Relaxed crystal structures

Mg3CdTe4 (P-43m), relaxed in r2SCANh:
{"group": "P-43m", "cell": {"a": 6.48}, "sites": [["Mg", "3c", 0, 0.5, 0.5], ["Cd", "1a", 0, 0, 0], ["Te", "4e", 0.2528, 0.2528, 0.2528]]}

MgCdZn2O4 (I-42m), relaxed in r2SCAN+rVV10:
{"group": "I-42m", "cell": {"a": 4.704, "c": 9.15}, "sites": [["Mg", "2a", 0, 0, 0], ["Cd", "2b", 0, 0, 0.5], ["Zn", "4d", 0, 0.5, 0.25], ["O", "8i", 0.2292, 0.2292, 0.1335]]}
